Relaxed structures from a DFT study of SiMe3(OEt) adsorbed on amorphous SiO2 with 4.1 F per nm²

They can include metastable forms and reference structures, such as a clean host or a free molecule. Learned potentials proposed many of the starting structures, and made any amorphous part.

A slab (C5F6H20O55Si30), relaxed in r2SCAN+rVV10 with the first 34 atoms held:
116
Lattice="12.0481 0 0 -0.1842 12.0409 0 0 0 34" pbc="T T F"
H 6.495 8.504 5
H 1.397 2.37 5.221
H 5.891 4.253 5.189
H 11.44 11.547 5.236
O 0.269 11.591 5.618
O 0.771 2.226 5.933
O 8.161 3.645 6.092
H 10.633 4.226 6.212
Si 6.606 3.958 6.436
Si 6.571 8.685 6.449
Si 0.771 0.764 6.654
O 7.192 10.182 6.744
H 2.94 4.14 6.884
Si 9.444 3.98 7.027
O 5.941 2.668 7.147
O 7.549 7.546 7.092
O 5.076 8.57 7.086
O 2.237 0.405 7.21
O 6.488 5.182 7.481
O 9.145 0.083 7.704
O 11.695 0.874 7.784
O 9.067 5.368 7.81
O 3.884 10.753 7.875
O 9.703 2.679 7.951
Si 7.654 6.183 7.968
Si 7.948 10.878 8
Si 3.326 0.06 8.346
Si 10.2 1.178 8.301
Si 4.285 9.267 8.312
O 8.806 9.659 8.647
O 2.967 8.441 8.835
O 6.863 11.426 9.101
O 5.329 9.28 9.562
O 2.308 11.819 9.685
Si 3.019 4.3 8.327
O 3.024 5.894 8.469
O 4.472 1.163 8.66
Si 5.362 2.514 8.662
O 4.385 3.746 8.99
O 1.804 3.59 9.132
O 7.306 6.458 9.518
Si 2.839 7.024 9.577
O 6.542 2.618 9.783
O 10.36 1.103 9.902
Si 9.18 9.481 10.223
O 1.389 6.779 10.269
O 10.656 10.033 10.496
O 11.748 3.289 10.558
O 4.112 7.044 10.598
O 9.059 3.191 10.734
Si 1.318 3.322 10.656
O 9.005 7.964 10.737
Si 7.105 11.5 10.708
Si 10.469 2.377 10.909
Si 4.967 8.402 10.924
O 7.975 0.87 11.046
Si 7.631 2.446 10.967
Si 7.66 7.084 10.956
Si 2.002 0.298 11.131
O 8.138 10.344 11.1
O 1.973 1.929 11.199
O 0.316 11.827 11.352
O 6.401 7.951 11.522
O 1.739 4.587 11.609
O 5.853 11.38 11.734
Si 1.196 6.121 11.752
Si 11.401 10.626 11.801
O 4.009 9.28 11.881
O 7.979 5.926 12.03
O 2.747 11.63 12.257
O 10.715 1.849 12.406
O 11.753 6.052 12.405
O 0.206 9.375 12.357
O 7.143 2.814 12.468
H 3.976 4.369 12.597
O 1.932 7.249 12.67
O 10.347 11.274 12.865
Si 3.357 10.297 12.962
H 4.466 2.77 13.155
Si 1.132 8.498 13.354
Si 5.897 11.4 13.376
Si 10.266 0.723 13.462
C 4.318 3.808 13.467
Si 8.572 5.687 13.496
F 9.23 4.255 13.553
Si 7.387 1.934 13.817
H 1.026 3.104 13.782
H 5.289 4.212 13.759
O 6.194 0.855 13.94
O 8.745 1.061 13.868
Si 11.314 6.484 13.924
O 9.718 6.751 13.888
O 2.263 9.522 13.88
F 7.112 10.528 13.861
O 4.539 10.772 13.945
H 4.176 7.201 13.962
H 1.985 1.752 14.398
O 0.089 7.804 14.396
C 1.653 2.772 14.613
F 7.421 5.751 14.553
F 11.143 0.851 14.758
Si 3.105 3.901 14.885
F 11.573 5.312 14.931
F 7.305 2.896 15.049
O 2.467 5.429 14.989
C 4.35 6.997 15.02
H 5.141 6.252 15.097
H 1.016 2.735 15.498
H 4.702 7.913 15.5
C 3.073 6.513 15.68
H 2.331 7.316 15.717
H 4.367 2.425 16.394
C 3.995 3.451 16.462
H 4.862 4.091 16.643
H 3.273 6.225 16.719
H 3.339 3.508 17.333

A slab (C5F6H20O55Si30), relaxed in r2SCAN+rVV10 with the first 34 atoms held:
116
Lattice="12.0481 0 0 -0.1842 12.0409 0 0 0 34" pbc="T T F"
H 6.495 8.504 5
H 1.397 2.37 5.221
H 5.891 4.253 5.189
H 11.44 11.547 5.236
O 0.269 11.591 5.618
O 0.771 2.226 5.933
O 8.161 3.645 6.092
H 10.633 4.226 6.212
Si 6.606 3.958 6.436
Si 6.571 8.685 6.449
Si 0.771 0.764 6.654
O 7.192 10.182 6.744
H 2.94 4.14 6.884
Si 9.444 3.98 7.027
O 5.941 2.668 7.147
O 7.549 7.546 7.092
O 5.076 8.57 7.086
O 2.237 0.405 7.21
O 6.488 5.182 7.481
O 9.145 0.083 7.704
O 11.695 0.874 7.784
O 9.067 5.368 7.81
O 3.884 10.753 7.875
O 9.703 2.679 7.951
Si 7.654 6.183 7.968
Si 7.948 10.878 8
Si 3.326 0.06 8.346
Si 10.2 1.178 8.301
Si 4.285 9.267 8.312
O 8.806 9.659 8.647
O 2.967 8.441 8.835
O 6.863 11.426 9.101
O 5.329 9.28 9.562
O 2.308 11.819 9.685
Si 3.015 4.298 8.328
O 3.011 5.892 8.474
O 4.471 1.163 8.66
Si 5.361 2.515 8.662
O 4.383 3.747 8.989
O 1.802 3.583 9.13
O 7.307 6.457 9.519
Si 2.835 7.026 9.58
O 6.539 2.618 9.786
O 10.355 1.099 9.902
Si 9.181 9.48 10.223
O 1.384 6.797 10.273
O 10.659 10.029 10.496
O 11.742 3.283 10.552
O 4.112 7.043 10.597
O 9.056 3.189 10.735
Si 1.311 3.319 10.654
O 9.005 7.964 10.736
Si 7.105 11.498 10.708
Si 10.464 2.372 10.909
Si 4.967 8.4 10.923
O 7.973 0.868 11.046
Si 7.628 2.444 10.969
Si 7.662 7.083 10.956
Si 2.002 0.298 11.131
O 8.14 10.344 11.1
O 1.97 1.93 11.202
O 0.315 11.829 11.348
O 6.401 7.949 11.521
O 1.718 4.593 11.601
Si 1.178 6.127 11.747
O 5.852 11.375 11.733
Si 11.406 10.622 11.799
O 4.008 9.275 11.882
O 7.984 5.927 12.031
O 0.222 9.374 12.345
O 2.744 11.628 12.258
O 10.712 1.845 12.405
O 11.73 6.074 12.393
O 7.147 2.809 12.472
H 3.936 4.322 12.551
O 1.925 7.229 12.688
O 10.354 11.268 12.866
Si 3.356 10.294 12.961
H 4.482 2.738 13.1
C 4.314 3.771 13.412
Si 1.133 8.494 13.357
Si 5.899 11.394 13.376
Si 10.27 0.718 13.463
Si 8.549 5.698 13.511
F 9.195 4.261 13.59
H 5.282 4.2 13.679
Si 7.391 1.928 13.82
H 0.992 3.238 13.782
O 6.199 0.848 13.94
O 8.749 1.054 13.871
Si 11.302 6.497 13.919
O 9.704 6.749 13.91
O 2.268 9.515 13.881
F 7.113 10.52 13.857
O 4.539 10.767 13.944
H 1.849 1.818 14.394
H 3.802 7.005 14.4
O 0.074 7.818 14.392
F 7.375 5.79 14.541
C 1.599 2.861 14.607
F 11.15 0.848 14.755
Si 3.151 3.849 14.871
F 11.604 5.32 14.909
F 7.305 2.887 15.053
O 2.68 5.424 15.09
C 3.657 6.437 15.327
H 0.972 2.873 15.5
H 4.627 5.993 15.584
H 4.356 2.172 16.22
H 2.211 7.76 16.222
C 4.05 3.211 16.377
C 3.195 7.344 16.445
H 4.957 3.78 16.591
H 3.896 8.17 16.582
H 3.412 3.239 17.263
H 3.12 6.788 17.381

A slab (C5F6H20O55Si30), relaxed in r2SCAN+rVV10 with the first 34 atoms held:
116
Lattice="12.0481 0 0 -0.1842 12.0409 0 0 0 34" pbc="T T F"
H 6.495 8.504 5
H 1.397 2.37 5.221
H 5.891 4.253 5.189
H 11.44 11.547 5.236
O 0.269 11.591 5.618
O 0.771 2.226 5.933
O 8.161 3.645 6.092
H 10.633 4.226 6.212
Si 6.606 3.958 6.436
Si 6.571 8.685 6.449
Si 0.771 0.764 6.654
O 7.192 10.182 6.744
H 2.94 4.14 6.884
Si 9.444 3.98 7.027
O 5.941 2.668 7.147
O 7.549 7.546 7.092
O 5.076 8.57 7.086
O 2.237 0.405 7.21
O 6.488 5.182 7.481
O 9.145 0.083 7.704
O 11.695 0.874 7.784
O 9.067 5.368 7.81
O 3.884 10.753 7.875
O 9.703 2.679 7.951
Si 7.654 6.183 7.968
Si 7.948 10.878 8
Si 3.326 0.06 8.346
Si 10.2 1.178 8.301
Si 4.285 9.267 8.312
O 8.806 9.659 8.647
O 2.967 8.441 8.835
O 6.863 11.426 9.101
O 5.329 9.28 9.562
O 2.308 11.819 9.685
Si 3.018 4.301 8.327
O 3.026 5.896 8.463
O 4.472 1.163 8.659
Si 5.36 2.514 8.661
O 4.384 3.746 8.99
O 1.803 3.599 9.137
O 7.309 6.456 9.52
Si 2.846 7.022 9.576
O 6.538 2.619 9.784
O 10.351 1.107 9.902
Si 9.18 9.481 10.223
O 1.402 6.776 10.277
O 11.74 3.297 10.545
O 10.655 10.034 10.498
O 4.123 7.04 10.591
Si 1.311 3.323 10.659
O 9.006 7.964 10.739
Si 7.102 11.498 10.71
O 9.048 3.188 10.754
Si 10.466 2.381 10.906
Si 4.969 8.401 10.924
Si 7.617 2.444 10.976
Si 7.663 7.082 10.958
Si 2.001 0.294 11.13
O 7.965 0.87 11.055
O 8.139 10.346 11.1
O 1.961 1.926 11.193
O 0.314 11.825 11.347
O 6.405 7.952 11.522
O 1.734 4.577 11.626
O 5.85 11.371 11.735
Si 1.194 6.113 11.753
Si 11.406 10.622 11.801
O 4.008 9.268 11.886
O 7.974 5.925 12.035
O 2.745 11.615 12.246
O 0.216 9.368 12.343
O 10.737 1.85 12.397
O 11.734 6.077 12.373
O 7.103 2.81 12.475
O 1.925 7.226 12.696
O 10.362 11.274 12.875
H 3.89 5.618 13.025
Si 3.355 10.291 12.962
Si 1.13 8.494 13.355
Si 5.899 11.384 13.378
Si 10.287 0.73 13.457
F 9.236 4.234 13.532
Si 8.569 5.664 13.498
H 3.87 2.257 13.746
Si 7.394 1.924 13.817
O 8.766 1.073 13.858
Si 11.31 6.492 13.9
O 9.711 6.727 13.903
O 2.26 9.519 13.88
F 7.112 10.502 13.851
O 4.538 10.764 13.945
O 6.218 0.834 13.95
H 2.133 2.022 13.952
C 4.099 5.476 14.089
H 4.906 4.733 14.156
H 5.365 7.224 14.155
O 0.072 7.813 14.388
C 3.077 2.14 14.49
F 7.423 5.704 14.559
F 11.178 0.882 14.742
O 2.91 4.999 14.72
C 4.543 6.779 14.72
H 3.712 7.484 14.744
F 11.635 5.31 14.878
H 3.272 1.213 15.035
F 7.317 2.888 15.047
Si 2.955 3.611 15.636
H 4.885 6.619 15.744
H 0.515 3.298 15.97
H 5.364 3.837 16.296
C 1.375 3.509 16.606
C 4.412 3.674 16.803
H 1.175 4.435 17.149
H 1.452 2.7 17.338
H 4.496 2.734 17.355
H 4.282 4.475 17.535

The free adsorbate (C5H14OSi), relaxed in r2SCAN+rVV10:
21
C5H14OSi
Si -0.345 -0.714 -0.147
C 0.842 -0.863 -1.581
H 1.144 -1.903 -1.728
H 0.374 -0.52 -2.507
H 1.749 -0.274 -1.431
C -1.82 -1.806 -0.446
H -2.359 -1.487 -1.34
H -2.517 -1.765 0.393
H -1.523 -2.847 -0.589
C 0.526 -1.177 1.441
H 1.402 -0.552 1.627
H -0.138 -1.09 2.304
H 0.872 -2.213 1.395
C 0.864 2.452 0.005
C -0.375 1.898 0.681
O -0.95 0.818 -0.035
H 1.673 1.719 -0.001
H 0.644 2.727 -1.027
H 1.219 3.34 0.533
H -0.138 1.586 1.706
H -1.143 2.673 0.747
